Relaxed structures: Al0.125Ga0.875As0.5625Sb0.4375/In0.25Al0.75As on InP(001)

Each layer is strained to the substrate's lattice, and an alloy is one quasirandom cell.

A superlattice of the two layers (Al21As39Ga20In7Sb9), relaxed in r2SCAN:
96
Lattice="8.3226 0 0 0 8.3226 0 0 0 34.4142" pbc="T T T"
Al 0.056 8.312 0.728
Ga 4.119 0.011 0.8
Ga 8.289 4.186 0.833
Ga 4.2 4.158 0.904
As 2.06 4.172 2.185
As 2.06 8.312 2.161
As 6.271 4.18 2.307
Sb 6.268 8.315 2.294
Ga 2.013 2.081 3.529
Ga 2.072 6.239 3.588
Ga 6.344 2.176 3.724
Al 6.248 6.149 3.79
As 0.082 2.097 5.064
Sb 4.113 2.096 5.107
As 0.065 6.229 5.057
As 4.096 6.224 5.058
Ga 0.117 4.169 6.447
Ga 0.103 8.318 6.428
Ga 4.055 8.203 6.535
Ga 4.037 4.28 6.556
As 2.043 4.199 7.965
Sb 6.27 4.201 7.963
As 2.043 8.289 7.957
Sb 6.275 8.283 7.958
Ga 2.074 2.096 9.284
Ga 1.988 6.23 9.393
Ga 6.243 2.077 9.474
Ga 6.368 6.246 9.586
Sb 0.061 2.09 10.954
Sb 4.098 2.087 10.951
As 0.078 6.227 10.961
Sb 4.119 6.243 10.953
Al 0.134 8.203 12.41
Ga 4.028 0 12.519
Ga 4.134 4.169 12.539
Ga 0.043 4.262 12.461
As 6.263 4.209 13.84
As 2.07 4.191 13.917
Sb 6.269 8.294 13.882
As 2.039 8.286 13.971
Ga 1.996 2.106 15.275
Ga 6.341 2.201 15.255
Al 6.225 6.127 15.39
Ga 2.092 6.208 15.381
Sb 4.183 2.097 16.749
As 8.312 2.202 16.704
As 8.307 6.119 16.716
As 4.175 6.212 16.802
In 8.268 0 18.149
Al 8.302 4.164 18.198
Al 4.205 8.227 18.237
Al 4.175 4.243 18.279
As 2.057 4.172 19.528
As 2.153 8.307 19.557
As 6.257 4.164 19.669
As 6.161 8.313 19.745
In 2.091 2.084 21.099
Al 6.224 2.091 21.099
In 2.066 6.234 21.126
Al 6.244 6.226 21.086
As 4.257 2.084 22.591
As 8.221 2.075 22.571
As 4.275 6.233 22.558
As 8.198 6.243 22.575
Al 4.202 4.175 23.915
Al 8.269 4.168 23.925
Al 4.206 8.304 23.924
Al 8.27 8.312 23.933
As 2.087 4.255 25.199
As 2.079 8.228 25.223
As 6.222 4.158 25.334
As 6.236 0.001 25.356
In 2.1 2.092 26.704
Al 6.223 2.091 26.704
Al 2.095 6.228 26.687
Al 6.225 6.23 26.698
As 8.308 6.151 28.021
As 8.209 2.171 28.117
As 4.175 6.247 28.105
As 4.277 2.074 28.196
Al 4.212 4.178 29.506
Al 8.259 4.185 29.509
Al 4.21 8.305 29.533
In 8.264 8.298 29.545
As 2.077 4.162 30.734
As 2.182 0.004 30.888
As 6.229 4.183 30.987
As 6.129 8.309 31.096
In 2.096 2.141 32.382
Al 6.22 2.109 32.413
In 2.119 6.188 32.374
Al 6.214 6.22 32.432
As 8.248 6.224 33.823
As 4.243 2.123 33.894
As 8.235 2.109 33.85
As 4.245 6.207 33.913
